Relaxed surfaces of CaYHf2N4 (R-3m)

Miller indices refer to the conventional cell with roughly a = 3.3 Å, c = 33.1 Å. A slab's termination, or an adsorbate's site, needn't be the most stable one. Unless it was free, the lattice is the bulk crystal's, which may come from another functional.

A (01-18) slab (5 Ca, 10 Hf, 20 N and 5 Y atoms), relaxed in r2SCAN:
40
Lattice="3.2856 0 0 0 13.4147 0 0 0 24.9341" pbc="T T F"
N 0 3.45 7.745
Ca 1.643 5.366 7.69
N 0 0.425 7.845
N 0 10.299 7.767
Y 1.643 12.103 7.758
Hf 1.643 2.053 7.927
N 0 7.268 7.905
Hf 1.643 8.74 7.963
N 1.643 1.906 9.99
N 1.643 8.687 10.031
Hf 0 0.371 10.137
Hf 0 7.056 10.142
N 1.643 12.248 10.121
Ca 0 3.781 10.157
N 1.643 5.606 10.209
Y 0 10.498 10.169
N 0 0.303 12.336
N 0 7.075 12.364
Ca 1.643 2.149 12.467
Hf 1.643 5.507 12.482
Y 1.643 8.856 12.467
Hf 1.643 12.205 12.452
N 0 3.995 12.598
N 0 10.638 12.57
N 1.643 12.106 14.725
Ca 0 0.516 14.777
Hf 0 3.927 14.797
N 1.643 5.464 14.813
Y 0 7.214 14.765
Hf 0 10.656 14.792
N 1.643 2.391 14.944
N 1.643 9.025 14.903
Hf 1.643 2.244 17.007
Hf 1.643 8.972 16.972
N 0 10.444 17.029
N 0 3.872 17.089
N 0 0.848 17.189
Y 1.643 5.609 17.176
N 0 7.413 17.167
Ca 1.643 12.346 17.244

A (0 1 -1 11) slab (10 Ca, 20 Hf, 40 N and 10 Y atoms), relaxed in r2SCAN:
80
Lattice="6.5712 0 0 1.6428 15.2063 0 0 0 25.6501" pbc="T T F"
Ca 6.571 0.465 7.479
N 1.573 2.02 8.114
N 4.998 2.02 8.114
Hf 3.285 3.291 8.341
Hf 6.571 3.446 8.427
N 1.651 4.961 8.452
N 4.921 4.961 8.452
Y 3.286 6.657 8.698
Y 6.571 6.699 8.698
N 1.642 8.357 9.072
N 4.929 8.355 9.073
Hf 3.284 9.933 9.376
Hf 6.572 9.94 9.381
N 1.644 11.327 9.415
N 4.928 11.331 9.406
Ca 3.301 13.194 9.589
Ca 6.556 13.196 9.587
N 1.643 15.066 9.944
N 4.928 15.052 10.13
Hf 1.662 1.3 10.184
Hf 4.91 1.301 10.185
N 3.285 2.933 10.385
N 6.571 2.968 10.445
Y 1.652 4.716 10.848
Y 4.918 4.716 10.848
N 3.285 6.439 11.086
N 6.572 6.442 11.074
Hf 1.646 7.946 11.316
Hf 4.925 7.947 11.315
N 3.286 9.486 11.399
N 6.57 9.49 11.402
Ca 1.643 11.33 11.811
Ca 4.928 11.325 11.814
N 3.283 13.114 12.148
N 6.574 13.115 12.148
Hf 4.929 14.607 12.241
Hf 1.642 14.612 12.252
N 1.639 0.975 12.413
N 4.932 0.975 12.413
Y 3.286 2.718 12.822
Y 6.571 2.727 12.828
N 1.647 4.47 13.238
N 4.925 4.47 13.238
Hf 3.286 6.039 13.398
Hf 6.571 6.044 13.409
N 1.645 7.537 13.502
N 4.926 7.536 13.502
Ca 3.285 9.321 13.839
Ca 6.572 9.326 13.836
N 4.929 11.161 14.249
N 1.642 11.166 14.251
Hf 3.282 12.705 14.334
Hf 6.575 12.704 14.335
N 1.643 14.212 14.564
N 4.928 14.209 14.576
Y 1.633 0.729 14.802
Y 4.938 0.729 14.802
N 3.286 2.477 15.205
N 6.571 2.512 15.265
Hf 1.624 4.145 15.466
Hf 4.947 4.144 15.465
N 6.571 5.599 15.52
N 3.285 5.585 15.707
Ca 1.628 7.458 16.061
Ca 4.944 7.455 16.063
N 3.285 9.325 16.236
N 6.572 9.321 16.244
Hf 1.644 10.718 16.275
Hf 4.927 10.711 16.269
N 3.286 12.294 16.578
N 6.57 12.296 16.577
Y 1.643 13.994 16.952
Y 4.928 13.952 16.952
N 1.635 0.484 17.198
N 4.936 0.484 17.198
Hf 3.286 1.999 17.223
Hf 6.571 2.154 17.309
N 1.712 3.425 17.536
N 4.859 3.425 17.537
Ca 3.286 4.98 18.172

A (0001) slab (2 Ca, 4 Hf, 8 N and 2 Y atoms), relaxed in r2SCAN:
16
Lattice="3.2856 0 0 0 5.6908 0 0 0 26.3626" pbc="T T F"
Ca 0 5.582 7.803
N 1.643 0.87 9.239
N 0 3.87 9.392
Hf 0 1.959 10.297
Hf 1.643 4.732 10.437
N 0 0.015 11.742
N 1.643 2.822 11.666
Y 1.643 0.948 13.181
Y 0 3.794 13.181
N 0 1.882 14.621
N 1.643 4.765 14.697
Hf 1.643 2.856 15.925
Hf 0 5.628 16.066
N 0 3.718 16.971
N 1.643 1.027 17.124
Ca 0 2.006 18.56

A (01-15) slab (8 Ca, 16 Hf, 32 N and 8 Y atoms), relaxed in r2SCAN:
64
Lattice="6.5712 0 0 1.6428 12.0362 0 0 0 25.7609" pbc="T T F"
Ca 1.641 11.593 7.438
N 3.202 9.992 7.992
N 6.653 9.991 7.99
Hf 4.928 8.843 8.404
Hf 1.642 8.683 8.484
N 3.29 7.133 8.733
N 6.565 7.133 8.736
Y 1.642 5.44 8.937
Y 4.929 5.483 8.942
N 3.285 3.719 9.287
N 6.571 3.738 9.303
Hf 1.655 2.249 9.767
Hf 4.918 2.258 9.757
N 6.572 0.752 9.857
N 3.286 0.831 10.07
Ca 3.31 11.001 10.175
Ca 6.546 11.003 10.174
N 1.642 9.052 10.53
N 4.928 9.086 10.475
Hf 3.293 7.601 10.945
Hf 6.563 7.601 10.945
N 1.643 6.083 11.248
N 4.929 6.1 11.257
Y 3.288 4.371 11.614
Y 6.568 4.366 11.613
N 1.63 2.576 11.819
N 4.943 2.577 11.817
Hf 3.286 1.028 12.225
Hf 6.572 1.038 12.241
N 3.287 11.64 12.626
N 6.572 11.638 12.624
Ca 1.642 9.792 12.874
Ca 4.929 9.796 12.887
N 3.285 7.948 13.134
N 6.571 7.95 13.137
Hf 1.643 6.523 13.536
Hf 4.928 6.514 13.52
N 3.299 4.975 13.941
N 6.557 4.975 13.944
Y 1.64 3.181 14.147
Y 4.931 3.185 14.148
N 3.286 1.469 14.513
N 6.571 1.452 14.504
Hf 3.278 11.987 14.816
Hf 6.579 11.987 14.816
N 4.929 10.536 15.231
N 1.643 10.502 15.286
Ca 3.261 8.587 15.586
Ca 6.596 8.585 15.587
N 1.642 6.721 15.691
N 4.927 6.8 15.904
Hf 3.273 5.303 15.994
Hf 6.582 5.293 16.004
N 1.643 3.833 16.474
N 4.929 3.814 16.458
Y 3.287 2.111 16.823
Y 6.571 2.069 16.819
N 1.638 0.419 17.027
N 4.934 0.419 17.025
Hf 4.929 10.905 17.277
Hf 1.643 10.745 17.357
N 3.369 9.596 17.769
N 6.489 9.597 17.771
Ca 4.93 7.995 18.323
